Relaxed structures: amorphous SiO2/HfO2 with an oxide layer of 75% Ti and 25% Sc

Each slab has the added oxide between SiO2 below and HfO2 above. Learned potentials melted, quenched and relaxed it. DFT then relaxed only its middle, for up to 12 steps.

A slab (Hf24O111Sc2Si24Ti6), relaxed in r2SCAN:
167
Lattice="10.5 0 0 0 10.5 0 0 0 29" pbc="T T F"
O 0.84 8.941 5.284
O 9.098 7.178 5.526
O 3.725 9.862 5.547
O 5.346 7.885 5.603
O 6.382 10.398 5.738
O 8.989 4.465 5.788
O 1.665 0.791 5.851
O 8.192 1.866 5.944
O 2.261 3.598 6.015
O 4.191 5.452 5.979
O 6.791 5.821 6.004
Si 2.143 9.735 5.988
Si 9.937 8.491 6.063
Si 5.168 9.394 6.171
O 8.937 9.77 6.153
Si 8.383 5.905 6.273
Si 5.375 6.476 6.402
Si 7.77 0.373 6.452
Si 1.586 2.216 6.613
Si 9.028 3.075 6.64
O 0.037 2.566 6.819
Si 2.922 4.879 6.807
O 1.899 6.135 7.046
O 2.336 8.826 7.349
O 10.449 7.977 7.517
Si 1.474 7.513 7.826
O 5.347 9.317 7.799
O 8.534 5.994 7.898
O 7.542 0.557 8.047
O 2.355 1.893 7.999
O 5.153 6.781 7.999
O 8.458 3.424 8.138
O 3.437 4.273 8.238
Si 5.214 8.133 8.914
Si 8.52 4.809 9.009
Si 2.932 2.97 9.053
O 1.517 7.407 9.425
Si 7.305 0.319 9.637
O 6.739 7.874 9.628
O 9.837 4.625 9.903
O 1.729 3.607 9.988
O 7.247 4.951 10.008
O 4.115 8.341 10.034
O 4.006 2.413 10.07
O 8.448 9.779 10.085
O 5.849 10.274 10.211
O 9.487 7.416 10.278
Si 8.1 8.249 10.472
O 7.487 1.647 10.567
Si 0.566 7.398 10.752
Si 0.626 4.415 10.861
Si 4.591 9.557 11.001
O 3.4 0.117 11.082
O 0.944 5.933 11.388
Si 3.764 1.646 11.479
Si 7.147 4.979 11.601
O 0.885 8.675 11.726
Si 6.817 1.889 12.017
O 5.226 1.742 12.12
O 7.789 8.14 12.062
O 0.314 3.503 12.158
O 6.031 5.97 12.245
O 7.075 3.492 12.287
O 0.295 0.817 12.43
O 4.923 8.925 12.427
O 8.452 5.455 12.47
O 2.781 2.067 12.636
Si 0.676 9.791 12.937
Si 0.261 2.26 13.196
O 7.176 1.053 13.337
Ti 7.125 7.033 13.307
O 9.292 2.514 13.906
O 9.993 9.28 13.885
O 2.04 10.025 13.867
Ti 8.28 4.212 14.02
Si 4.942 8.949 14.05
O 6.326 8.215 14.448
Ti 2.834 1.43 14.468
O 1.239 2.348 14.518
O 4.766 10.48 14.55
Ti 5.982 1.502 14.751
O 7.654 5.882 14.772
O 3.774 8.119 14.796
O 4.316 2.356 14.953
O 7.09 3.22 14.983
O 9.41 4.348 15.565
Ti 2.538 9.109 15.699
Sc 9.836 9.321 15.797
O 1.06 8.113 15.944
O 7.018 0.927 16.12
Hf 8.84 2.346 16.077
O 2.326 0.463 16.197
O 9.977 0.773 16.24
O 8.714 7.778 16.159
Ti 8.828 6.06 16.318
O 10.322 2.817 17.618
O 10.332 5.966 17.632
O 2.856 8.835 17.579
Hf 1.03 1.042 17.754
O 7.78 2.652 17.824
O 7.726 5.898 17.772
O 5.324 9.528 17.829
O 5.241 2.469 17.884
O 2.342 2.699 17.866
O 2.388 5.948 17.901
O 5.267 6.098 17.89
O 0.233 9.535 17.928
O 7.835 9.525 18.01
Hf 1.181 7.683 18.095
Hf 6.415 0.751 18.183
Hf 6.354 7.814 18.247
Sc 6.24 4.247 18.253
Hf 1.178 4.334 18.256
Hf 3.787 2.464 19.324
Hf 3.774 9.515 19.313
O 10.171 0.952 19.409
Hf 9.023 2.63 19.427
Hf 3.818 6.041 19.373
Hf 9.005 6.019 19.439
Hf 9.214 9.607 19.392
O 2.365 0.652 19.502
O 10.148 7.715 19.534
O 4.908 0.726 19.645
O 4.82 4.26 19.636
O 10.197 4.34 19.675
O 4.934 7.818 19.683
O 7.658 0.885 19.826
O 7.617 4.308 19.843
O 7.6 7.632 19.824
O 2.36 7.791 19.827
O 2.35 4.29 19.88
O 3.51 2.523 21.498
O 8.759 2.535 21.489
O 3.512 6.029 21.496
O 8.762 6.021 21.489
O 3.508 9.526 21.497
O 8.756 9.522 21.488
O 0.984 2.528 21.684
O 6.232 2.528 21.684
O 0.987 6.029 21.689
O 6.235 6.026 21.682
O 0.982 9.528 21.683
O 6.231 9.528 21.685
Hf 2.102 0.777 21.98
Hf 7.348 0.777 21.972
Hf 2.104 4.277 21.98
Hf 7.355 4.277 21.975
Hf 2.103 7.778 21.982
Hf 7.351 7.777 21.971
Hf 4.77 2.525 23.08
Hf 10.017 2.527 23.073
Hf 4.772 6.025 23.078
Hf 10.016 6.025 23.075
Hf 4.766 9.525 23.08
Hf 10.015 9.525 23.072
O 8.725 0.778 23.437
O 3.481 4.279 23.45
O 8.726 7.774 23.441
O 0.665 0.777 23.501
O 3.475 0.776 23.451
O 5.918 0.777 23.504
O 0.669 4.275 23.503
O 5.922 4.276 23.502
O 8.728 4.279 23.45
O 0.667 7.778 23.505
O 3.478 7.779 23.453
O 5.92 7.775 23.501

A slab (Hf24O111Sc2Si24Ti6), relaxed in r2SCAN:
167
Lattice="10.5 0 0 0 10.5 0 0 0 29" pbc="T T F"
O 9.739 0.756 5.189
O 1.187 9.284 5.319
O 9.006 8.667 5.517
O 8.738 3.546 5.616
O 8.251 6.157 5.6
Si 10.173 9.781 5.775
O 3.973 8.956 5.918
O 6.047 0.08 6.034
O 2.245 6.961 5.976
Si 9.345 2.083 6.099
O 5.645 2.652 6.125
O 3.972 4.904 6.125
O 6.487 8.022 6.187
Si 2.411 8.58 6.19
Si 8.047 7.609 6.314
Si 8.325 4.835 6.537
O 3.032 2.526 6.643
Si 5.438 9.182 6.593
Si 6.451 1.424 6.837
O 0.265 2.458 6.766
Si 4.377 3.445 6.757
Si 2.793 5.747 6.904
O 8.058 1.578 6.96
Si 1.647 2.975 7.398
O 1.712 4.614 7.376
O 6.914 4.845 7.384
O 10.213 9.863 7.396
O 9.506 5.06 7.65
O 2.159 9.079 7.726
O 8.411 7.379 7.923
O 3.34 6.514 8.216
O 5.422 9.258 8.236
O 4.755 3.789 8.317
O 0.404 7.352 8.319
Si 0.667 8.96 8.34
O 5.941 1.275 8.37
Si 9.608 6.411 8.548
O 1.731 2.239 8.827
Si 6.05 4.673 8.765
Si 5.669 10.453 9.308
O 5.584 6.113 9.384
O 7.049 3.863 9.706
Si 4.017 6.566 9.699
O 0.158 9.347 9.784
O 9.381 6.082 10.092
O 4.323 0.064 10.228
O 0.507 4.035 10.241
O 3.608 8.055 10.254
O 6.946 10.129 10.333
Si 1.255 2.615 10.369
O 0.175 1.433 10.592
O 3.638 5.525 10.892
Si 0.368 10.392 10.941
Si 9.956 4.929 11.071
Si 3.443 9.452 11.061
Si 7.329 3.471 11.234
O 7.602 1.888 11.281
O 1.903 10.037 11.378
Si 7.791 0.343 11.531
O 8.743 4.077 11.671
O 2.115 2.594 11.755
O 9.4 10.278 11.784
O 6.056 3.923 12.087
O 0.162 5.604 12.337
Ti 4.587 4.991 12.419
O 4.043 9.244 12.529
O 9.767 7.98 12.848
O 7.419 0.051 13.082
Si 2.673 2.553 13.331
O 3.549 1.173 13.422
O 3.615 3.864 13.449
O 5.196 6.345 13.35
Si 9.82 6.444 13.441
Ti 9.052 9.375 13.7
O 8.341 5.948 13.793
Si 3.796 10.119 13.88
Sc 6.688 6.664 14.604
O 7.84 8.426 14.573
O 1.732 2.559 14.655
O 0.312 6.422 14.723
O 2.538 9.444 14.677
O 5.155 10.105 14.708
Hf 6.575 1.006 14.883
O 7.239 2.896 14.881
O 10.175 9.364 15.174
O 8.127 0.289 15.752
O 6.244 5.223 16.026
Ti 1.336 9.343 16.021
O 9.288 4.485 16.233
Ti 7.551 3.873 16.334
Ti 0.094 5.743 16.35
O 6.479 7.768 16.513
O 5.529 1.489 16.569
Hf 8.256 8.942 16.551
O 1.568 0.484 16.692
Hf 1.779 2.517 16.725
O 1.645 4.768 16.761
O 1.559 7.616 16.914
O 9.205 7.127 16.99
Hf 5.71 6.367 17.736
O 7.705 2.574 17.769
O 9.921 9.695 17.902
O 0.242 2.545 18.076
O 3.12 2.577 18.143
O 4.047 5.094 18.099
O 7.215 10.213 18.115
Ti 5.496 0.809 18.166
O 7.29 4.999 18.233
Hf 2.323 6.294 18.248
O 4.029 10.299 18.16
Sc 9.111 1.198 18.36
O 0.173 5.594 18.549
O 4.096 7.518 18.476
Hf 8.765 6.356 18.796
O 6.918 7.377 19.064
O 5.562 2.288 19.443
Hf 3.951 3.711 19.561
O 1.825 7.752 19.627
Hf 7.241 3.506 19.674
Hf 0.134 3.814 19.673
Hf 0.298 9.114 19.677
Hf 3.619 9.092 19.653
Hf 7.42 9.124 19.832
O 9.031 2.474 19.945
O 2.093 4.643 20.046
O 9.213 7.848 19.979
O 5.61 4.792 20.233
O 8.951 4.914 20.244
O 5.55 9.92 20.209
O 1.964 10.249 20.184
O 9.06 10.367 20.209
O 0.287 8.979 21.849
O 3.807 8.981 21.846
O 0.273 3.729 21.851
O 3.797 3.729 21.854
O 7.285 3.727 21.857
O 7.297 8.978 21.852
O 0.288 1.007 22.042
O 3.793 1.008 22.04
O 7.291 1.008 22.049
O 0.29 6.255 22.049
O 3.795 6.256 22.05
O 7.291 6.257 22.055
Hf 2.04 5.148 22.334
Hf 5.543 5.143 22.343
Hf 9.037 5.142 22.34
Hf 2.042 10.398 22.326
Hf 5.543 10.394 22.33
Hf 9.039 10.393 22.333
Hf 0.284 2.48 23.434
Hf 3.789 2.479 23.435
Hf 7.287 2.48 23.442
Hf 0.293 7.732 23.435
Hf 3.798 7.734 23.434
Hf 7.296 7.734 23.441
O 2.032 3.779 23.801
O 5.537 3.776 23.819
O 9.031 3.777 23.818
O 2.048 9.032 23.798
O 5.548 9.03 23.81
O 9.044 9.029 23.812
O 2.038 1.339 23.852
O 5.535 1.333 23.858
O 9.04 1.334 23.86
O 2.044 6.592 23.858
O 5.543 6.588 23.866
O 9.046 6.586 23.864

A slab (Hf24O111Sc2Si24Ti6), relaxed in r2SCAN:
167
Lattice="10.5 0 0 0 10.5 0 0 0 29" pbc="T T F"
O 8.508 2.124 5.406
O 8 7.351 5.417
O 0.157 7.94 5.373
O 2.84 7.321 5.456
O 0.565 1.267 5.561
O 5.884 2.443 5.646
O 5.411 6.386 5.621
O 2.162 9.77 5.57
O 3.276 1.653 5.777
O 7.429 4.682 5.774
O 9.048 9.944 5.772
Si 9.534 1 6.039
Si 1.643 8.293 5.953
Si 9.2 8.319 6.023
Si 7.337 3.072 6.08
Si 6.974 6.236 6.093
Si 1.981 0.748 6.186
Si 3.934 6.487 6.315
O 3.195 5.057 6.54
Si 4.66 1.943 6.595
O 4.979 0.571 7.411
O 9.583 1.3 7.642
O 9.196 7.953 7.626
O 1.437 8.235 7.55
O 7.467 2.858 7.688
O 4.41 3.12 7.684
O 7.012 6.582 7.694
O 1.915 0.639 7.831
Si 3.121 4.091 7.828
O 4.149 7.168 7.757
O 1.792 3.168 7.96
O 7.395 0.229 8.258
Si 8.22 1.629 8.446
Si 5.835 0.018 8.664
Si 8.152 7.243 8.654
Si 1.863 1.843 8.923
Si 1.556 8.232 9.149
O 5.529 8.999 9.056
O 2.962 4.908 9.19
Si 4.424 7.817 9.205
O 8.969 6.019 9.42
O 3.066 8.607 9.644
O 1.353 6.733 9.666
O 5.647 1.209 9.767
O 3.15 1.959 9.838
O 8.591 2.111 9.933
O 8.041 8.293 9.924
O 0.369 9.034 9.894
O 0.658 1.671 9.973
O 4.928 6.628 10.205
Si 1.896 5.395 10.329
Si 4.593 2.239 10.444
O 4.962 3.828 10.415
O 0.465 4.723 10.742
Si 9.821 1.607 10.876
Si 9.6 5.659 10.882
Ti 9.435 8.843 10.997
Si 4.584 5.281 11.091
O 9.43 0.099 11.327
O 2.989 5.414 11.542
O 8.412 4.968 11.736
O 10.089 7.032 11.724
O 4.54 1.68 11.955
O 9.978 2.47 12.224
O 6.783 10.433 12.296
O 6.898 2.619 12.373
O 5.463 5.255 12.461
Si 5.977 1.278 12.586
Ti 7.248 4.295 12.969
O 9.152 8.722 13.254
O 1.44 8.829 13.52
Ti 0.051 7.68 13.638
O 5.032 7.618 13.744
Si 9.635 2.461 13.812
Sc 7.772 10.065 13.957
O 5.609 1.068 14.156
O 8.623 3.728 14.177
O 8.913 1.112 14.3
O 7.185 5.734 14.375
Hf 4.927 5.726 14.46
O 10.381 5.938 14.493
O 5.653 3.729 14.584
O 0.45 2.802 14.694
O 2.986 5.559 14.754
Si 5.464 2.257 15.24
Si 5.185 8.371 15.154
Ti 1.933 9.452 15.262
Ti 8.665 5.493 15.409
O 6.677 9.011 15.37
O 3.821 9.212 15.536
O 1.023 0.378 15.688
O 0.84 7.909 15.703
Hf 1.451 5.687 15.934
O 4.042 2.222 16.005
O 5.062 7.041 16.189
O 8.625 7.108 16.186
O 6.607 1.773 16.269
Hf 0.467 2.242 16.583
O 0.18 4.409 16.881
O 8.218 4.551 17.022
O 2.769 4.424 17.255
O 9.243 1.908 17.522
Hf 7.484 8.213 17.504
O 2.152 9.403 17.521
O 9.186 9.5 17.491
O 2.081 1.946 17.719
Hf 7.385 2.813 17.684
Ti 3.753 2.862 17.678
O 5.55 3.795 17.693
O 1.818 6.753 17.72
O 5.646 9.143 17.687
Sc 3.848 8.136 17.79
Hf 0.317 8.28 17.77
O 6.943 6.618 18.511
O 9.67 6.901 18.621
O 4.171 1.305 18.823
Hf 9.343 5.032 18.793
O 4.078 6.508 19.003
Hf 2.191 0.295 19.058
Hf 9.145 0.327 19.067
O 7.27 1.308 19.066
Hf 2.378 5.275 19.062
Hf 5.689 5.266 19.081
Hf 5.673 10.491 19.136
O 0.411 1.144 19.348
O 7.561 4.075 19.492
O 0.564 4.31 19.517
O 0.555 9.17 19.531
O 3.894 9.322 19.548
O 7.524 9.285 19.475
O 3.869 3.958 19.551
O 2.233 5.194 21.177
O 5.731 5.201 21.174
O 9.232 5.195 21.172
O 2.234 10.443 21.176
O 5.732 10.45 21.172
O 9.229 10.446 21.173
O 2.231 2.665 21.369
O 5.731 2.673 21.367
O 9.232 2.668 21.369
O 2.231 7.915 21.37
O 5.731 7.923 21.373
O 9.232 7.918 21.363
Hf 0.483 3.782 21.658
Hf 3.981 3.786 21.658
Hf 7.482 3.787 21.655
Hf 0.482 9.032 21.655
Hf 3.98 9.035 21.66
Hf 7.482 9.037 21.656
Hf 2.231 1.196 22.76
Hf 5.731 1.2 22.757
Hf 9.23 1.197 22.758
Hf 2.231 6.446 22.762
Hf 5.731 6.449 22.761
Hf 9.231 6.448 22.756
O 0.481 5.152 23.13
O 3.982 5.154 23.133
O 7.482 5.154 23.129
O 0.48 10.402 23.127
O 3.982 10.404 23.133
O 7.481 10.404 23.131
O 0.481 2.344 23.188
O 3.981 2.345 23.184
O 7.48 2.347 23.182
O 0.478 7.594 23.184
O 3.979 7.595 23.188
O 7.484 7.597 23.183

A slab (Hf24O111Sc2Si24Ti6), relaxed in r2SCAN:
167
Lattice="10.5 0 0 0 10.5 0 0 0 29" pbc="T T F"
O 2.934 7.616 5.142
O 2.021 5.082 5.295
O 2.283 10.496 5.51
O 10.009 3.853 5.661
O 4.697 5.555 5.7
Si 3.159 6.142 5.826
O 1.854 2.555 5.915
O 7.084 4.106 5.916
Si 2.674 8.983 6.024
Si 1.091 3.98 6.094
O 6.705 0.15 6.274
Si 2.622 1.268 6.494
O 4.266 1.364 6.481
Si 8.585 3.684 6.507
O 9.384 10.019 6.471
Si 6.032 5.204 6.59
O 4.204 9.258 6.601
O 6.965 6.523 6.843
Si 5.177 0.056 6.881
O 8.49 2.088 6.851
O 1.292 8.655 6.855
Si 8.154 0.487 7.002
O 9.471 7.399 7.074
Si 10.236 8.835 7.266
O 2.877 6.383 7.413
O 1.141 4.42 7.66
O 8.774 4.814 7.687
Si 8.352 6.4 7.706
O 2.164 1.002 8.053
O 5.543 4.683 8.064
O 5.476 10.496 8.444
Si 2.068 5.465 8.476
O 8.065 0.122 8.58
O 10.206 9.215 8.847
O 8.086 6.84 9.216
O 3.221 4.695 9.298
Si 4.814 4.873 9.47
O 0.962 6.049 9.493
Si 2.419 1.256 9.641
Si 9.114 10.088 9.696
O 4.007 1.455 9.919
Si 5.202 0.376 10
O 5.06 6.303 10.218
O 1.65 2.482 10.35
O 9.737 3.89 10.263
O 2.005 10.336 10.348
O 9.606 0.995 10.378
O 5.408 3.743 10.46
Si 0.094 5.245 10.624
Si 8.404 7.315 10.725
O 8.487 8.957 10.714
O 6.459 0.903 10.889
O 4.719 9.656 10.963
Si 9.51 2.475 11.101
O 9.717 6.479 11.23
O 7.208 6.763 11.639
O 1.188 4.752 11.75
Si 5.64 6.474 11.736
O 8.079 2.582 11.839
Si 1.724 10.179 11.923
Si 1.73 2.944 12.018
O 3.311 3.418 12.023
Si 4.852 3.695 11.992
O 0.358 9.422 12.228
Si 6.854 1.644 12.285
O 0.059 2.527 12.318
O 4.984 7.694 12.535
Si 4.473 9.202 12.491
O 1.974 1.173 12.566
O 5.25 5.154 12.607
O 2.833 9.24 12.744
O 5.622 2.544 12.821
O 7.271 0.775 13.628
O 8.445 8.122 13.57
O 1.685 3.366 13.812
O 9.666 4.951 13.842
Hf 0.974 5.414 13.77
Ti 10.032 8.899 13.844
O 4.872 10.036 13.836
O 10.037 0.353 14.184
O 0.738 7.433 14.159
Ti 1.009 1.646 14.313
Ti 8.58 1.476 14.858
O 7.795 3.2 14.85
O 3.851 7.634 14.92
Ti 3.12 9.459 15.016
O 2.251 0.656 15.055
O 6.72 6.14 15.159
Ti 7.967 7.571 15.271
O 10.182 2.417 15.524
Sc 5.947 0.125 15.575
Hf 9.392 4.285 15.711
O 9.56 8.631 15.715
O 0.918 5.323 15.771
O 6.544 8.616 15.776
Ti 5.221 7.047 15.864
Sc 6.197 3.857 16.063
O 4.611 5.218 16.214
O 1.862 8.865 16.234
O 9.039 6.224 16.271
O 7.843 0.926 16.373
Hf 0.485 7.253 16.391
O 4.253 9.843 16.393
O 5.209 2.08 16.574
O 7.799 3.991 17.255
O 4.631 7.384 17.72
O 2.567 3.712 17.806
O 2.088 6.928 17.798
O 10.364 0.726 17.914
O 10.124 3.92 17.895
Hf 3.701 5.404 18.008
Hf 3.084 8.957 17.97
Hf 8.967 2.021 18.168
Hf 3.946 2.203 18.186
O 2.843 0.44 18.293
O 7.144 6.86 18.267
O 10.065 7.209 18.253
Hf 8.664 5.669 18.41
O 5.056 4.12 18.73
O 6.066 9.762 19.034
O 1.26 9.063 19.166
Hf 1.073 3.841 19.414
Hf 1.029 0.533 19.494
Hf 5.895 7.845 19.487
O 7.88 1.276 19.577
Hf 1.081 7.103 19.605
O 2.317 2.22 19.814
O 2.523 5.489 19.756
O 3.672 8.402 19.842
O 4.916 1.894 19.92
O 10.25 2.282 19.958
O 7.883 4.772 20.034
O 10.336 5.479 20.036
Hf 6.208 0.475 20.66
Hf 6.091 4.061 20.688
O 5.193 6.106 20.702
O 7.654 7.437 21
O 2.105 0.114 21.347
O 5.632 8.806 21.349
O 10.116 0.089 21.471
O 1.74 3.97 21.473
O 1.959 7.23 21.487
Hf 3.316 1.978 21.609
O 6.981 2.539 21.573
Hf 8.955 5.658 21.727
O 10.001 7.448 21.725
Hf 8.922 1.835 21.762
O 4.364 3.796 21.762
Hf 3.259 5.591 21.787
Hf 3.547 9.014 21.796
O 4.543 0.438 22.034
O 9.61 3.754 21.966
O 7.615 0.251 22.13
Hf 8.618 8.957 22.132
O 7.046 5.17 22.507
Hf 6.172 7.034 22.586
O 4.177 7.181 22.847
Hf 0.923 0.187 23.06
Hf 0.747 3.803 23.167
Hf 0.862 7.34 23.186
O 2.135 2.019 23.272
O 2.216 9.066 23.426
O 10.131 1.837 23.454
O 2.128 5.445 23.495
O 10.152 5.628 23.507
O 7.448 8.161 23.537
O 10.189 9.098 23.611

A slab (Hf24O111Sc2Si24Ti6), relaxed in r2SCAN:
167
Lattice="10.5 0 0 0 10.5 0 0 0 29" pbc="T T F"
O 0.076 7.246 5.214
O 2.615 6.814 5.39
O 7.717 6.801 5.743
O 3.907 4.44 5.794
O 5.443 2.107 5.88
O 6.523 4.466 5.931
O 1.752 9.341 5.856
O 3.986 0.092 6.04
O 5.176 6.732 6.032
Si 1.427 7.761 5.965
Si 9.23 7.217 6.143
Si 3.738 6.014 6.222
O 6.92 10.473 6.226
O 9.103 8.836 6.329
Si 5.208 3.607 6.357
Si 6.545 5.991 6.499
Si 5.449 0.635 6.56
Si 2.524 10.424 6.787
O 1.488 1.186 7.013
Si 8.323 10.082 6.996
O 9.348 0.839 7.198
O 10.342 3.313 7.227
O 9.539 5.99 7.187
O 1.266 7.563 7.582
Si 0.108 1.765 7.708
O 3.376 6.123 7.807
O 5.057 3.62 7.974
Si 10.142 4.735 8.008
O 6.45 5.825 8.15
O 5.37 0.556 8.179
O 2.964 9.984 8.306
O 7.96 9.428 8.423
O 1.083 5.178 8.618
Si 2.001 6.512 8.578
Si 5.653 4.68 9.037
Si 4.172 0.146 9.185
O 0.546 1.668 9.275
O 9.299 4.594 9.421
Si 6.935 9.237 9.782
O 4.36 5.103 9.923
O 2.483 7.143 9.974
O 5.286 9.666 9.971
O 3.218 1.074 10.126
O 6.594 3.994 10.15
Si 1.786 1.855 10.323
O 2.216 3.419 10.327
O 7.055 7.757 10.363
O 7.77 10.147 10.883
Si 3.446 4.232 10.966
Si 9.438 4.999 11.012
O 0.122 6.138 11.278
Si 3.146 6.986 11.476
O 4.485 3.113 11.553
Si 6.028 3.647 11.628
O 8.171 5.607 11.75
O 1.098 1.543 11.774
O 9.99 3.664 11.809
O 4.647 7.347 11.823
O 2.918 5.406 11.945
Sc 6.598 6.863 12.068
O 7.067 2.559 12.158
O 2.058 7.886 12.345
Si 8.302 9.624 12.303
O 9.602 8.692 12.411
Ti 0.376 7.346 12.557
Si 0.456 2.742 12.68
O 5.843 4.875 12.666
O 8.437 0.501 13.147
O 7.069 8.832 13.155
Si 7.16 1.481 13.303
O 5.81 0.563 13.357
O 1.732 3.486 13.371
O 10.165 2.183 14.015
Si 6.002 9.658 14.139
O 0.545 6.621 14.292
O 6.568 6.607 14.422
O 4.654 8.847 14.373
Hf 5.159 5.135 14.557
O 7.307 2.155 14.777
O 4.237 3.323 14.791
Ti 2.51 3.038 14.932
O 3.757 6.435 15.093
Si 3.98 7.956 15.535
Ti 10.413 1.513 15.643
O 1.734 1.469 15.652
O 6.527 10.081 15.667
O 9.227 0.09 15.892
O 9.223 7.818 15.875
Sc 7.575 6.441 16.035
Ti 0.104 6.615 15.982
O 2.625 8.702 16.01
O 9.343 5.27 16.073
Ti 7.507 1.147 16.236
O 1.935 4.182 16.232
O 6.18 4.764 16.244
O 9.364 2.513 16.82
O 4.924 7.955 16.92
O 6.542 2.139 17.412
Hf 9.277 9.174 17.395
O 0.583 8.099 17.523
O 7.459 8.052 17.593
O 0.568 0.136 17.835
O 0.62 5.661 17.84
Hf 2.257 9.456 17.764
Hf 9.411 4.274 17.93
Ti 5.903 9.209 17.936
O 7.695 5.58 18.003
O 4.202 10.285 17.951
O 7.628 10.449 17.996
O 4.146 5.081 18.134
Hf 6.125 4.145 18.181
Hf 2.239 4.257 18.157
O 2.732 2.385 18.588
O 0.442 3.332 18.924
O 7.991 3.378 19.054
O 2.57 7.971 19.115
Hf 4.159 1.255 19.43
Hf 0.679 1.418 19.397
Hf 7.434 1.486 19.389
Hf 4.149 6.659 19.417
Hf 0.566 6.982 19.377
Hf 7.668 6.967 19.431
O 5.731 8.069 19.405
O 9.352 8.187 19.368
O 5.482 2.736 19.547
O 2.316 0.223 19.904
O 5.891 0.18 19.905
O 9.342 0.735 19.886
O 2.308 5.55 19.894
O 5.94 5.563 19.891
O 9.435 5.661 19.861
O 7.606 1.482 21.549
O 0.613 6.734 21.532
O 4.096 6.734 21.533
O 7.606 6.728 21.53
O 0.609 1.487 21.551
O 4.1 1.486 21.551
O 0.608 4.204 21.744
O 4.108 4.205 21.744
O 7.607 4.2 21.735
O 0.611 9.458 21.734
O 4.106 9.459 21.734
O 7.608 9.454 21.727
Hf 2.358 0.078 22.032
Hf 5.858 0.072 22.026
Hf 9.359 0.072 22.027
Hf 2.357 5.322 22.023
Hf 5.858 5.316 22.018
Hf 9.358 5.315 22.018
Hf 0.608 2.735 23.138
Hf 4.107 2.735 23.138
Hf 7.608 2.733 23.134
Hf 0.61 7.982 23.119
Hf 4.106 7.983 23.119
Hf 7.608 7.98 23.114
O 2.357 1.439 23.514
O 5.858 1.437 23.504
O 9.357 1.435 23.506
O 2.356 6.689 23.497
O 5.856 6.688 23.484
O 9.359 6.685 23.486
O 5.86 9.128 23.546
O 9.356 9.125 23.544
O 2.358 3.884 23.557
O 5.861 3.881 23.556
O 9.354 3.88 23.556
O 2.358 9.132 23.55
